Relaxed surfaces of TaSe3 (P21/m)

Miller indices refer to the conventional cell with roughly a = 10.4 Å, b = 3.5 Å, c = 9.8 Å, beta = 106.3°. A slab's termination, or an adsorbate's site, needn't be the most stable one. Unless it was free, the lattice is the bulk crystal's, which may come from another functional.

A (10-1) slab (24 Se and 8 Ta atoms), relaxed in r2SCAN+rVV10:
32
Lattice="3.5106 0 0 0 12.2041 0 0 0 29.9604" pbc="T T F"
Se 2.633 4.761 7.44
Se 2.633 7.317 7.869
Se 2.633 9.875 8.585
Ta 0.878 5.746 9.094
Se 0.878 3.031 9.511
Se 2.633 0.359 9.612
Ta 0.878 10.734 10.355
Se 0.878 7.938 10.748
Se 2.633 5.268 11.03
Ta 2.633 2.478 11.434
Se 0.878 0.652 12.208
Se 2.633 10.164 12.261
Ta 2.633 7.464 12.681
Se 0.878 3.349 13.199
Se 0.878 5.908 13.915
Se 0.878 8.44 14.347
Se 2.633 11.387 15.613
Se 2.633 1.715 16.045
Se 2.633 4.273 16.762
Ta 0.878 0.158 17.279
Se 0.878 9.662 17.699
Se 2.633 6.971 17.752
Ta 0.878 5.145 18.527
Se 0.878 2.354 18.931
Se 2.633 11.888 19.212
Ta 2.633 9.093 19.605
Se 0.878 7.264 20.349
Se 2.633 4.591 20.449
Ta 2.633 1.876 20.866
Se 0.878 9.952 21.375
Se 0.878 0.305 22.091
Se 0.878 2.862 22.52

A (10-2) slab (36 Se and 12 Ta atoms), relaxed in r2SCAN+rVV10:
48
Lattice="3.5106 0 0 0 20.5056 0 0 0 31.7449" pbc="T T F"
Se 2.633 11.258 7.491
Se 2.633 8.67 7.929
Se 2.633 14.355 7.856
Se 2.633 6.145 8.629
Ta 0.878 12.728 8.78
Ta 0.878 7.738 9.699
Se 0.878 10.408 10.314
Se 2.633 13.065 10.734
Se 0.878 5.457 11.221
Se 2.633 8.107 11.669
Ta 2.633 10.797 12.27
Se 2.633 3.082 12.387
Se 2.633 0.229 12.488
Se 2.633 18.13 12.804
Ta 2.633 5.747 13.202
Se 0.878 12.378 13.367
Se 2.633 15.589 13.389
Ta 0.878 1.704 13.797
Se 0.878 9.893 14.036
Se 0.878 7.27 14.447
Ta 0.878 17.137 14.532
Se 0.878 4.393 14.653
Se 0.878 19.795 15.239
Se 2.633 1.925 15.771
Se 0.878 14.805 15.974
Se 2.633 17.441 16.506
Se 2.633 12.337 17.092
Ta 2.633 20.098 17.213
Se 2.633 9.46 17.298
Se 2.633 6.837 17.709
Ta 2.633 15.025 17.948
Se 0.878 1.141 18.355
Se 2.633 4.352 18.378
Ta 0.878 10.983 18.543
Se 0.878 19.106 18.941
Se 0.878 16.5 19.257
Se 0.878 13.648 19.358
Ta 0.878 5.933 19.474
Se 0.878 8.623 20.076
Se 2.633 11.273 20.523
Se 0.878 3.665 21.011
Se 2.633 6.322 21.431
Ta 2.633 8.992 22.046
Ta 2.633 4.002 22.965
Se 0.878 10.585 23.116
Se 0.878 8.059 23.816
Se 0.878 2.375 23.889
Se 0.878 5.472 24.254

A (20-1) slab (36 Se and 12 Ta atoms), relaxed in r2SCAN+rVV10:
48
Lattice="3.5106 0 0 0 19.5799 0 0 0 32.8785" pbc="T T F"
Se 2.633 10.735 7.517
Se 0.878 8.314 8.774
Se 2.633 12.93 8.926
Ta 0.878 11 9.415
Se 0.878 5.306 9.815
Ta 2.633 7.107 10.348
Se 2.633 15 10.593
Se 2.633 9.808 11.018
Se 0.878 12.359 11.813
Se 0.878 7.173 12.299
Se 2.633 2.4 12.515
Ta 0.878 15.077 12.561
Se 2.633 17.05 12.631
Ta 2.633 11.149 13.403
Se 0.878 19.529 13.671
Se 0.878 9.224 13.922
Se 2.633 4.498 13.987
Se 2.633 13.792 14.075
Ta 0.878 2.574 14.444
Se 0.878 16.24 15.123
Ta 2.633 18.22 15.183
Se 0.878 11.404 15.307
Se 2.633 6.518 15.73
Se 2.633 1.339 16.003
Se 0.878 3.879 16.876
Se 0.878 18.279 17.149
Se 2.633 13.394 17.572
Ta 0.878 6.577 17.696
Se 2.633 8.557 17.756
Ta 2.633 2.644 18.435
Se 0.878 11.005 18.804
Se 0.878 0.72 18.892
Se 2.633 15.574 18.957
Se 2.633 5.269 19.207
Ta 0.878 13.649 19.476
Se 0.878 7.748 20.248
Ta 2.633 9.72 20.318
Se 0.878 2.817 20.364
Se 2.633 17.625 20.58
Se 2.633 12.439 21.066
Se 0.878 14.99 21.86
Se 0.878 9.798 22.286
Ta 0.878 17.691 22.531
Se 2.633 19.491 23.064
Ta 2.633 13.798 23.464
Se 0.878 11.868 23.952
Se 2.633 16.484 24.105
Se 0.878 14.062 25.361

A (001) slab (24 Se and 8 Ta atoms), relaxed in r2SCAN+rVV10:
32
Lattice="3.5106 0 0 0 10.499 0 0 0 35.2834" pbc="T T F"
Se 2.633 5.934 7.805
Se 2.633 3.01 8.868
Ta 0.878 4.902 9.366
Se 2.633 0.906 10.416
Se 2.633 6.082 10.957
Se 0.878 3.523 11.776
Se 2.633 9.461 12.183
Ta 0.878 0.863 12.422
Ta 2.633 4.748 13.35
Se 0.878 6.651 13.626
Se 2.633 2.076 14.019
Se 0.878 10.017 14.816
Se 0.878 4.73 15.332
Ta 2.633 0.647 16.451
Se 0.878 2.566 16.883
Se 2.633 8.368 16.933
Se 0.878 0.082 18.35
Se 2.633 5.884 18.4
Ta 0.878 7.804 18.833
Se 2.633 3.72 19.951
Se 2.633 8.932 20.467
Se 0.878 6.374 21.265
Se 2.633 1.799 21.657
Ta 0.878 3.703 21.934
Ta 2.633 7.588 22.862
Se 0.878 9.488 23.1
Se 2.633 4.928 23.507
Se 0.878 2.369 24.326
Se 0.878 7.544 24.867
Ta 2.633 3.548 25.918
Se 0.878 5.44 26.415
Se 0.878 2.517 27.478
